Relaxed structures from a DFT study of Re at the coincidence interface of Mo(110) with N-terminated TiN(111)

They can include metastable forms and reference structures, such as a clean host or a free molecule. Learned potentials proposed many of the starting structures, and made any amorphous part.

A periodic cell (Mo82N52ReTi39), relaxed in r2SCAN with the first 40 atoms held:
174
Lattice="7.2762 2.5725 0 -1.819 12.8626 0 -0.2757 -3.5504 21.373" pbc="T T T"
Ti 0.015 -1.74 17.378
Ti 2.944 -1.738 17.407
Ti 1.447 0.794 17.412
Ti 4.363 0.821 17.388
Ti 2.827 3.326 17.446
Ti 5.783 3.336 17.439
Ti 4.052 11.103 17.44
Ti -0.108 3.313 17.484
Ti 4.223 5.902 17.507
Ti -0.28 8.522 17.497
Ti 1.272 5.947 17.57
Ti 2.655 8.497 17.606
Ti 5.615 8.504 17.551
N -0.018 -0.075 18.58
N 2.939 -0.001 18.638
N 1.364 2.379 18.619
N 4.292 2.438 18.578
N 1.493 -2.5 18.743
N 5.896 0.07 18.739
N 2.763 4.922 18.721
N 5.657 4.893 18.734
N -0.099 4.889 18.769
N 4.308 7.502 18.804
N 2.532 10.395 18.79
N 5.403 10.395 18.83
N 1.118 7.726 18.938
Mo 1.327 3.854 20.045
Mo 0.167 -1.526 20.117
Mo 2.932 -1.48 20.129
Mo 4.039 3.883 20.07
Mo 5.771 6.43 20.092
Mo 2.882 6.502 20.074
Mo -0.609 1.146 20.228
Mo 2.06 1.147 20.243
Mo 4.737 1.131 20.185
Mo -0.511 8.806 20.2
Mo 3.935 11.397 20.162
Mo 0.17 6.25 20.304
Mo 4.79 8.903 20.287
Mo 2.164 9.014 20.381
Mo 1.463 3.442 1.006
Mo 4.176 3.446 1.034
Mo 6.9 3.443 1.044
Mo 5.994 6.037 0.969
Mo 0.527 6.059 1.006
Mo 3.248 6.058 0.968
Mo 2.366 8.621 1.02
Mo 5.076 8.64 1.016
Mo 2.335 0.888 1.077
Mo -0.384 8.594 1.103
Mo -1.294 11.187 1.12
Mo 1.441 11.166 1.126
Mo 4.172 11.162 1.111
Mo 3.261 13.773 1.147
Mo 0.5 2.182 3.276
Mo 3.221 2.182 3.293
Mo 5.956 2.185 3.304
Mo -0.368 4.751 3.256
Mo 2.348 4.753 3.256
Mo 5.059 4.756 3.262
Mo 1.462 7.316 3.282
Mo 4.187 7.321 3.26
Mo 0.528 9.88 3.322
Mo 3.266 9.882 3.308
Mo 6.001 9.881 3.297
Mo -0.409 12.46 3.305
Mo 2.326 12.462 3.326
Mo 5.065 12.456 3.337
Mo 2.322 0.879 5.505
Mo 1.432 3.465 5.491
Mo 4.149 3.465 5.493
Mo 6.874 3.461 5.502
Mo 0.534 6.031 5.501
Mo 3.262 6.035 5.504
Mo 5.984 6.035 5.498
Mo -0.39 8.596 5.524
Mo 2.347 8.597 5.51
Mo 5.079 8.602 5.501
Mo -1.323 11.164 5.517
Mo 1.41 11.162 5.521
Mo 4.147 11.164 5.526
Mo 3.226 13.736 5.511
Mo 1.349 -0.439 7.731
Re 3.21 2.143 7.681
Mo 5.893 2.147 7.716
Mo 0.539 2.189 7.729
Mo -0.319 4.789 7.714
Mo 2.414 4.786 7.72
Mo 5.11 4.772 7.74
Mo 1.486 7.337 7.742
Mo 4.225 7.35 7.726
Mo -1.26 7.313 7.76
Mo 0.493 9.858 7.769
Mo 3.26 9.866 7.766
Mo 2.251 12.423 7.753
Mo 5.004 12.427 7.765
Mo 4.58 0.796 10.024
Mo 2.852 3.278 10.027
Mo 2.672 8.44 10.042
Mo 5.573 8.434 10.046
Mo -0.213 8.451 10.042
Mo 1.299 11.048 10.022
Mo 4.18 11.036 10.033
Mo -1.591 11.065 10.013
Mo 1.619 0.765 10.059
Mo -0.14 3.312 10.061
Mo 5.89 3.309 10.083
Mo 1.23 5.866 10.053
Mo 4.175 5.878 10.065
N 3.063 -0.067 11.285
N 0.101 -0.049 11.288
N 1.38 2.543 11.308
N 4.365 2.546 11.286
N -0.211 5.062 11.348
N 2.733 5.064 11.336
N 5.684 5.098 11.33
N 1.231 7.599 11.346
N -0.195 10.194 11.314
N 2.705 10.175 11.326
N 5.605 10.169 11.337
N 4.17 12.784 11.293
N 4.141 7.617 11.351
Ti 1.53 -0.923 12.521
Ti 2.905 1.675 12.524
Ti 5.86 1.658 12.512
Ti 2.651 11.92 12.533
Ti -0.055 1.678 12.551
Ti 1.322 4.233 12.586
Ti 4.265 4.244 12.57
Ti -0.2 6.769 12.615
Ti 2.725 6.778 12.609
Ti 5.657 6.786 12.605
Ti -1.698 9.337 12.562
Ti 1.23 9.337 12.59
Ti 4.153 9.338 12.604
N 0.071 -1.795 13.73
N 1.463 0.784 13.717
N 4.406 0.784 13.715
N 5.785 3.357 13.729
N -0.116 3.362 13.782
N 2.831 3.36 13.756
N 1.276 5.929 13.812
N 4.212 5.931 13.802
N -0.231 8.483 13.796
N 2.692 8.484 13.813
N 5.619 8.493 13.816
N 1.186 11.061 13.752
N 4.115 11.055 13.774
Ti 0.011 -0.078 14.974
Ti 2.954 -0.086 14.981
Ti 5.881 -0.092 14.997
Ti 1.386 2.479 14.981
Ti 4.342 2.494 14.978
Ti 5.715 5.05 15.002
Ti 2.767 5.051 15.032
Ti -0.28 10.198 15.022
Ti 2.656 10.197 15.048
Ti -0.169 5.049 15.068
Ti 1.241 7.627 15.097
Ti 4.169 7.629 15.09
Ti 5.591 10.202 15.069
N 1.486 -0.925 16.182
N 4.421 -0.925 16.213
N -0.063 1.631 16.207
N 2.884 1.64 16.18
N 5.825 1.646 16.173
N 4.27 4.202 16.237
N -1.738 9.358 16.248
N 1.32 4.204 16.282
N -0.209 6.769 16.339
N 2.723 6.771 16.341
N 5.662 6.769 16.306
N 1.205 9.348 16.3
N 4.126 9.341 16.336

A periodic cell (Mo82N52ReTi39), relaxed in r2SCAN with the first 40 atoms held:
174
Lattice="7.2762 2.5725 0 -1.819 12.8626 0 -0.2757 -3.5504 21.373" pbc="T T T"
Ti 0.015 -1.74 17.378
Ti 2.944 -1.738 17.407
Ti 1.447 0.794 17.412
Ti 4.363 0.821 17.388
Ti 2.827 3.326 17.446
Ti 5.783 3.336 17.439
Ti 4.052 11.103 17.44
Ti -0.108 3.313 17.484
Ti 4.223 5.902 17.507
Ti -0.28 8.522 17.497
Ti 1.272 5.947 17.57
Ti 2.655 8.497 17.606
Ti 5.615 8.504 17.551
N -0.018 -0.075 18.58
N 2.939 -0.001 18.638
N 1.364 2.379 18.619
N 4.292 2.438 18.578
N 1.493 -2.5 18.743
N 5.896 0.07 18.739
N 2.763 4.922 18.721
N 5.657 4.893 18.734
N -0.099 4.889 18.769
N 4.308 7.502 18.804
N 2.532 10.395 18.79
N 5.403 10.395 18.83
N 1.118 7.726 18.938
Mo 1.327 3.854 20.045
Mo 0.167 -1.526 20.117
Mo 2.932 -1.48 20.129
Mo 4.039 3.883 20.07
Mo 5.771 6.43 20.092
Mo 2.882 6.502 20.074
Mo -0.609 1.146 20.228
Mo 2.06 1.147 20.243
Mo 4.737 1.131 20.185
Mo -0.511 8.806 20.2
Mo 3.935 11.397 20.162
Mo 0.17 6.25 20.304
Mo 4.79 8.903 20.287
Mo 2.164 9.014 20.381
Mo 1.466 3.443 1.006
Mo 4.18 3.446 1.032
Mo 6.903 3.443 1.046
Mo 5.998 6.038 0.968
Mo 0.53 6.061 1.004
Mo 3.251 6.057 0.97
Mo 2.369 8.622 1.02
Mo 5.079 8.639 1.017
Mo 2.339 0.89 1.078
Mo -0.38 8.595 1.103
Mo -1.29 11.187 1.117
Mo 1.445 11.168 1.128
Mo 4.176 11.162 1.109
Mo 3.265 13.774 1.148
Mo 2.355 4.76 3.248
Mo 0.505 2.186 3.277
Mo 3.226 2.187 3.295
Mo 5.963 2.182 3.297
Mo -0.36 4.752 3.257
Mo 5.065 4.754 3.269
Mo 1.469 7.318 3.281
Mo 4.195 7.322 3.262
Mo 0.536 9.881 3.321
Mo 3.273 9.884 3.309
Mo 6.008 9.883 3.296
Mo -0.401 12.466 3.311
Mo 2.333 12.463 3.326
Mo 5.074 12.457 3.335
Mo 2.332 0.884 5.507
Mo 1.433 3.468 5.497
Mo 4.162 3.472 5.486
Mo 6.89 3.467 5.503
Mo 0.542 6.035 5.5
Mo 3.268 6.034 5.505
Mo 5.994 6.037 5.5
Mo -0.381 8.597 5.524
Mo 2.355 8.599 5.51
Mo 5.087 8.603 5.503
Mo -1.311 11.164 5.512
Mo 1.42 11.164 5.521
Mo 4.157 11.165 5.523
Mo 3.238 13.74 5.512
Mo 1.351 -0.436 7.727
Mo 5.924 2.147 7.705
Re 0.542 2.185 7.71
Mo 3.214 2.162 7.703
Mo -0.303 4.789 7.713
Mo 2.413 4.785 7.726
Mo 5.138 4.783 7.736
Mo 1.495 7.334 7.743
Mo 4.234 7.349 7.726
Mo 2.267 12.423 7.749
Mo -1.255 7.316 7.759
Mo 0.501 9.856 7.769
Mo 3.264 9.869 7.767
Mo 5.014 12.425 7.764
Mo 1.593 0.769 10.049
Mo 4.571 0.782 10.037
Mo -0.144 3.295 10.035
Mo 2.672 8.44 10.042
Mo 5.576 8.433 10.043
Mo -0.214 8.451 10.039
Mo 4.181 11.034 10.033
Mo -1.595 11.066 10.018
Mo 1.296 11.055 10.022
Mo 2.857 3.302 10.071
Mo 5.868 3.305 10.068
Mo 1.226 5.869 10.057
Mo 4.176 5.878 10.063
N 3.047 -0.059 11.284
N 0.084 -0.046 11.287
N 1.369 2.541 11.304
N 4.369 2.542 11.297
N -0.213 5.052 11.344
N 2.729 5.079 11.342
N 5.687 5.097 11.327
N 1.23 7.602 11.346
N 4.142 7.616 11.349
N -0.196 10.193 11.313
N 2.703 10.177 11.325
N 5.605 10.167 11.336
N 4.169 12.782 11.294
Ti 1.529 -0.924 12.518
Ti 2.898 1.675 12.525
Ti 5.855 1.658 12.516
Ti 2.648 11.922 12.532
Ti -0.055 1.679 12.551
Ti 1.317 4.232 12.585
Ti 4.265 4.244 12.574
Ti -0.201 6.769 12.612
Ti 2.726 6.78 12.613
Ti 5.656 6.787 12.603
Ti -1.702 9.338 12.561
Ti 1.229 9.337 12.59
Ti 4.152 9.339 12.603
N 0.069 -1.795 13.729
N 1.46 0.784 13.717
N 4.403 0.784 13.716
N 5.783 3.358 13.731
N -0.118 3.363 13.783
N 2.829 3.359 13.755
N 1.274 5.929 13.811
N 4.212 5.932 13.803
N -0.233 8.483 13.795
N 2.691 8.484 13.812
N 5.618 8.494 13.815
N 1.183 11.061 13.751
N 4.113 11.055 13.774
Ti 0.009 -0.078 14.975
Ti 2.952 -0.086 14.979
Ti 5.881 -0.092 14.998
Ti 1.384 2.479 14.981
Ti 4.339 2.494 14.979
Ti 2.766 5.049 15.03
Ti 5.713 5.051 15.003
Ti -0.283 10.199 15.021
Ti 2.654 10.196 15.047
Ti -0.171 5.05 15.068
Ti 1.24 7.627 15.098
Ti 4.167 7.63 15.089
Ti 5.59 10.202 15.07
N 1.486 -0.925 16.182
N 4.42 -0.925 16.213
N -0.064 1.632 16.207
N 2.882 1.639 16.18
N 5.824 1.646 16.173
N 4.269 4.202 16.237
N -1.739 9.357 16.248
N 1.319 4.205 16.282
N -0.209 6.77 16.338
N 2.722 6.771 16.341
N 5.661 6.769 16.306
N 1.204 9.348 16.3
N 4.125 9.342 16.335

A periodic cell (Mo82N52ReTi39), relaxed in r2SCAN with the first 40 atoms held:
174
Lattice="7.2762 2.5725 0 -1.819 12.8626 0 -0.2757 -3.5504 21.373" pbc="T T T"
Ti 0.015 -1.74 17.378
Ti 2.944 -1.738 17.407
Ti 1.447 0.794 17.412
Ti 4.363 0.821 17.388
Ti 2.827 3.326 17.446
Ti 5.783 3.336 17.439
Ti 4.052 11.103 17.44
Ti -0.108 3.313 17.484
Ti 4.223 5.902 17.507
Ti -0.28 8.522 17.497
Ti 1.272 5.947 17.57
Ti 2.655 8.497 17.606
Ti 5.615 8.504 17.551
N -0.018 -0.075 18.58
N 2.939 -0.001 18.638
N 1.364 2.379 18.619
N 4.292 2.438 18.578
N 1.493 -2.5 18.743
N 5.896 0.07 18.739
N 2.763 4.922 18.721
N 5.657 4.893 18.734
N -0.099 4.889 18.769
N 4.308 7.502 18.804
N 2.532 10.395 18.79
N 5.403 10.395 18.83
N 1.118 7.726 18.938
Mo 1.327 3.854 20.045
Mo 0.167 -1.526 20.117
Mo 2.932 -1.48 20.129
Mo 4.039 3.883 20.07
Mo 5.771 6.43 20.092
Mo 2.882 6.502 20.074
Mo -0.609 1.146 20.228
Mo 2.06 1.147 20.243
Mo 4.737 1.131 20.185
Mo -0.511 8.806 20.2
Mo 3.935 11.397 20.162
Mo 0.17 6.25 20.304
Mo 4.79 8.903 20.287
Mo 2.164 9.014 20.381
Mo 1.464 3.444 1.006
Mo 4.178 3.449 1.035
Mo 6.901 3.446 1.046
Mo 5.996 6.04 0.968
Mo 0.528 6.061 1.005
Mo 3.249 6.059 0.968
Mo 2.367 8.623 1.02
Mo 5.077 8.642 1.015
Mo 2.338 0.891 1.078
Mo -0.382 8.597 1.102
Mo -1.291 11.189 1.118
Mo 1.443 11.17 1.127
Mo 4.174 11.164 1.11
Mo 3.265 13.776 1.146
Mo 0.502 2.188 3.275
Mo 3.226 2.187 3.292
Mo 5.963 2.186 3.301
Mo -0.367 4.755 3.252
Mo 2.347 4.76 3.254
Mo 5.058 4.759 3.267
Mo 1.464 7.32 3.282
Mo 4.188 7.325 3.261
Mo 0.531 9.884 3.32
Mo 3.269 9.886 3.305
Mo 6.003 9.885 3.295
Mo -0.403 12.468 3.307
Mo 2.332 12.465 3.326
Mo 5.07 12.46 3.334
Mo 2.328 0.889 5.506
Mo 1.434 3.477 5.486
Mo 4.159 3.477 5.483
Mo 6.883 3.469 5.498
Mo 0.531 6.04 5.502
Mo 3.259 6.043 5.507
Mo 5.988 6.043 5.497
Mo -0.389 8.601 5.524
Mo 2.345 8.604 5.512
Mo 5.076 8.604 5.494
Mo -1.314 11.166 5.512
Mo 1.418 11.171 5.511
Mo 4.152 11.167 5.524
Mo 3.237 13.741 5.513
Mo 1.351 -0.441 7.728
Mo 5.916 2.145 7.705
Mo 0.54 2.196 7.729
Mo 3.22 2.162 7.699
Mo -0.316 4.802 7.713
Mo 2.414 4.799 7.723
Mo 5.125 4.791 7.736
Mo 4.228 7.359 7.728
Mo -1.269 7.323 7.766
Mo 1.482 7.344 7.756
Mo 0.481 9.861 7.773
Mo 3.252 9.873 7.764
Mo 2.256 12.417 7.752
Mo 5 12.429 7.772
Mo 4.578 0.779 10.038
Re -0.186 8.432 9.992
Mo 2.677 8.436 10.042
Mo 5.587 8.449 10.049
Mo 1.291 11.027 10.025
Mo 4.189 11.027 10.037
Mo -1.59 11.059 10.027
Mo 1.605 0.752 10.06
Mo -0.141 3.314 10.062
Mo 2.847 3.301 10.059
Mo 5.867 3.305 10.068
Mo 1.231 5.875 10.057
Mo 4.177 5.88 10.067
N 3.058 -0.077 11.281
N 0.084 -0.048 11.283
N 1.373 2.536 11.309
N 4.362 2.541 11.294
N 2.73 5.08 11.341
N 5.686 5.095 11.329
N 1.217 7.613 11.333
N 4.147 7.622 11.346
N -0.194 10.159 11.302
N 2.708 10.172 11.326
N 5.632 10.183 11.325
N 4.174 12.774 11.296
N -0.209 5.066 11.352
Ti 1.531 -0.919 12.521
Ti -0.055 1.676 12.55
Ti 2.904 1.669 12.52
Ti 5.859 1.652 12.51
Ti 2.655 11.919 12.529
Ti 1.322 4.231 12.585
Ti 4.268 4.24 12.571
Ti -0.198 6.764 12.63
Ti 2.737 6.775 12.617
Ti 5.658 6.787 12.602
Ti -1.698 9.335 12.574
Ti 1.236 9.344 12.605
Ti 4.15 9.334 12.606
N 0.072 -1.796 13.729
N 1.461 0.782 13.715
N 4.405 0.782 13.715
N 5.784 3.354 13.728
N -0.116 3.361 13.781
N 2.831 3.356 13.754
N 1.279 5.928 13.813
N 4.214 5.93 13.802
N -0.229 8.482 13.801
N 2.695 8.482 13.815
N 5.619 8.492 13.819
N 1.185 11.062 13.751
N 4.117 11.053 13.775
Ti 0.01 -0.081 14.973
Ti 2.952 -0.09 14.978
Ti 5.882 -0.093 14.996
Ti 1.385 2.477 14.981
Ti 4.34 2.493 14.98
Ti 2.766 5.051 15.03
Ti 5.713 5.052 15.002
Ti -0.282 10.197 15.024
Ti 2.657 10.196 15.045
Ti -0.168 5.048 15.067
Ti 1.242 7.627 15.099
Ti 4.169 7.63 15.086
Ti 5.593 10.201 15.073
N 1.486 -0.925 16.182
N 4.421 -0.925 16.214
N -0.065 1.631 16.206
N 2.883 1.637 16.179
N 5.824 1.645 16.174
N 4.269 4.202 16.237
N -1.739 9.357 16.249
N 1.32 4.202 16.282
N -0.208 6.769 16.339
N 2.724 6.771 16.341
N 5.662 6.769 16.306
N 1.206 9.348 16.301
N 4.126 9.341 16.336
